Relaxed structures from a DFT study of atomic S adsorbed on Ru(0001), with a quarter layer of O in hcp hollows (2×2)

They can include metastable forms and reference structures, such as a clean host or a free molecule. Learned potentials proposed many of the starting structures, and made any amorphous part.

A slab (O4Ru64S), relaxed in rev-vdW-DF2 with the first 32 atoms held:
69
Lattice="10.8452 0 0 -5.4226 9.3922 0 0 0 24.1272" pbc="T T F"
Ru 0 1.565 5.027
Ru 2.711 1.565 5.027
Ru 5.423 1.565 5.027
Ru 8.134 1.565 5.027
Ru -1.356 3.914 5.027
Ru 1.356 3.914 5.027
Ru 4.066 3.914 5.027
Ru 6.779 3.914 5.027
Ru -2.711 6.262 5.027
Ru 0 6.262 5.027
Ru 2.711 6.262 5.027
Ru 5.423 6.262 5.027
Ru -4.066 8.609 5.027
Ru -1.356 8.609 5.027
Ru 1.356 8.609 5.027
Ru 4.066 8.609 5.027
Ru 1.356 0.783 7.164
Ru 4.066 0.783 7.164
Ru 6.779 0.783 7.164
Ru 9.49 0.783 7.164
Ru 0 3.131 7.164
Ru 2.711 3.131 7.164
Ru 5.423 3.131 7.164
Ru 8.134 3.131 7.164
Ru -1.356 5.479 7.164
Ru 1.356 5.479 7.164
Ru 4.066 5.479 7.164
Ru 6.779 5.479 7.164
Ru -2.711 7.827 7.164
Ru 0 7.827 7.164
Ru 2.711 7.827 7.164
Ru 5.423 7.827 7.164
Ru 2.717 1.544 9.325
Ru 8.14 1.532 9.314
Ru -0.007 1.569 9.255
Ru 5.439 1.57 9.256
Ru -1.324 3.925 9.314
Ru 1.335 3.924 9.314
Ru 4.092 3.919 9.317
Ru 6.75 3.93 9.313
Ru -2.707 6.246 9.256
Ru 0.004 6.236 9.316
Ru 5.43 6.237 9.317
Ru 2.718 6.258 9.261
Ru -4.045 8.616 9.324
Ru -1.375 8.621 9.322
Ru 1.38 8.619 9.316
Ru 4.047 8.623 9.314
Ru 8.132 3.132 11.322
Ru 2.71 3.156 11.336
Ru 0.019 7.816 11.333
Ru 5.401 7.816 11.336
Ru 6.86 0.735 11.416
Ru 9.414 0.739 11.416
Ru 0.001 3.218 11.416
Ru 5.422 3.218 11.417
Ru -1.273 5.433 11.416
Ru 1.277 5.434 11.417
Ru 4.154 5.429 11.417
Ru 6.702 5.436 11.417
Ru 2.711 7.919 11.417
Ru 1.407 0.753 11.462
Ru 4.02 0.756 11.465
Ru -2.711 7.881 11.465
O -0.08 1.612 12.576
O 5.511 1.609 12.574
O -2.704 6.164 12.574
O 2.717 6.259 12.55
S 2.712 0 13.224

A slab (O4Ru64S), relaxed in vdW-DF2 with the first 32 atoms held:
69
Lattice="11.1785 0 0 -5.5893 9.6809 0 0 0 24.8688" pbc="T T F"
Ru 0 1.613 5.181
Ru 2.795 1.613 5.181
Ru 5.589 1.613 5.181
Ru 8.384 1.613 5.181
Ru -1.398 4.034 5.181
Ru 1.398 4.034 5.181
Ru 4.191 4.034 5.181
Ru 6.987 4.034 5.181
Ru -2.795 6.455 5.181
Ru 0 6.455 5.181
Ru 2.795 6.455 5.181
Ru 5.589 6.455 5.181
Ru -4.191 8.874 5.181
Ru -1.398 8.874 5.181
Ru 1.398 8.874 5.181
Ru 4.191 8.874 5.181
Ru 1.398 0.807 7.384
Ru 4.191 0.807 7.384
Ru 6.987 0.807 7.384
Ru 9.782 0.807 7.384
Ru 0 3.227 7.384
Ru 2.795 3.227 7.384
Ru 5.589 3.227 7.384
Ru 8.384 3.227 7.384
Ru -1.398 5.647 7.384
Ru 1.398 5.647 7.384
Ru 4.191 5.647 7.384
Ru 6.987 5.647 7.384
Ru -2.795 8.068 7.384
Ru 0 8.068 7.384
Ru 2.795 8.068 7.384
Ru 5.589 8.068 7.384
Ru -0.008 1.618 9.534
Ru 5.605 1.619 9.534
Ru -2.791 6.439 9.534
Ru 2.8 6.451 9.535
Ru 2.801 1.586 9.613
Ru 8.389 1.574 9.599
Ru -1.361 4.049 9.599
Ru 1.37 4.048 9.601
Ru 4.222 4.043 9.604
Ru 6.952 4.054 9.598
Ru 0.004 6.422 9.602
Ru 5.595 6.424 9.604
Ru -4.165 8.883 9.612
Ru -1.422 8.889 9.609
Ru 1.427 8.887 9.602
Ru 4.165 8.89 9.601
Ru 8.381 3.228 11.655
Ru 2.792 3.256 11.671
Ru 0.021 8.056 11.669
Ru 5.563 8.055 11.671
Ru 1.462 0.77 11.818
Ru 4.131 0.772 11.822
Ru 7.082 0.752 11.768
Ru 9.691 0.756 11.767
Ru 0 3.331 11.767
Ru 5.588 3.33 11.769
Ru -1.301 5.594 11.768
Ru 1.303 5.594 11.77
Ru 4.293 5.59 11.77
Ru 6.896 5.598 11.769
Ru -2.795 8.138 11.822
Ru 2.793 8.177 11.77
O -0.084 1.662 12.917
O 5.682 1.659 12.916
O -2.788 6.352 12.916
O 2.8 6.452 12.889
S 2.795 0 13.633

A slab (O4Ru64S), relaxed in RPBE with the first 32 atoms held:
69
Lattice="10.939 0 0 -5.4695 9.4735 0 0 0 24.336" pbc="T T F"
Ru 0 1.579 5.07
Ru 2.735 1.579 5.07
Ru 5.47 1.579 5.07
Ru 8.204 1.579 5.07
Ru -1.368 3.947 5.07
Ru 1.368 3.947 5.07
Ru 4.102 3.947 5.07
Ru 6.837 3.947 5.07
Ru -2.735 6.316 5.07
Ru 0 6.316 5.07
Ru 2.735 6.316 5.07
Ru 5.469 6.316 5.07
Ru -4.102 8.684 5.07
Ru -1.368 8.684 5.07
Ru 1.368 8.684 5.07
Ru 4.102 8.684 5.07
Ru 1.368 0.79 7.226
Ru 4.102 0.79 7.226
Ru 6.837 0.79 7.226
Ru 9.572 0.79 7.226
Ru 0 3.158 7.226
Ru 2.735 3.158 7.226
Ru 5.469 3.158 7.226
Ru 8.204 3.158 7.226
Ru -1.368 5.526 7.226
Ru 1.368 5.526 7.226
Ru 4.102 5.526 7.226
Ru 6.837 5.526 7.226
Ru -2.735 7.895 7.226
Ru 0 7.895 7.226
Ru 2.735 7.895 7.226
Ru 5.47 7.895 7.226
Ru -0.006 1.583 9.331
Ru 5.486 1.584 9.332
Ru -2.731 6.301 9.332
Ru 2.741 6.313 9.335
Ru 8.21 1.543 9.395
Ru 2.741 1.554 9.41
Ru -1.333 3.961 9.395
Ru 1.343 3.96 9.397
Ru 4.13 3.955 9.399
Ru 6.806 3.966 9.395
Ru 0.004 6.287 9.398
Ru 5.477 6.288 9.399
Ru -4.077 8.692 9.409
Ru -1.39 8.697 9.406
Ru 1.394 8.695 9.398
Ru 4.078 8.699 9.397
Ru 2.733 3.184 11.427
Ru 8.202 3.159 11.412
Ru 0.019 7.884 11.424
Ru 5.446 7.883 11.427
Ru 6.92 0.742 11.512
Ru 9.493 0.746 11.512
Ru -0.001 3.248 11.512
Ru 5.47 3.247 11.514
Ru -1.284 5.479 11.512
Ru 1.287 5.481 11.514
Ru 4.19 5.476 11.514
Ru 6.759 5.482 11.514
Ru 2.734 7.989 11.514
Ru 1.419 0.759 11.568
Ru 4.053 0.762 11.571
Ru -2.735 7.951 11.571
O -0.087 1.629 12.684
O 5.564 1.626 12.683
O -2.728 6.211 12.683
O 2.74 6.313 12.66
S 2.735 0 13.33
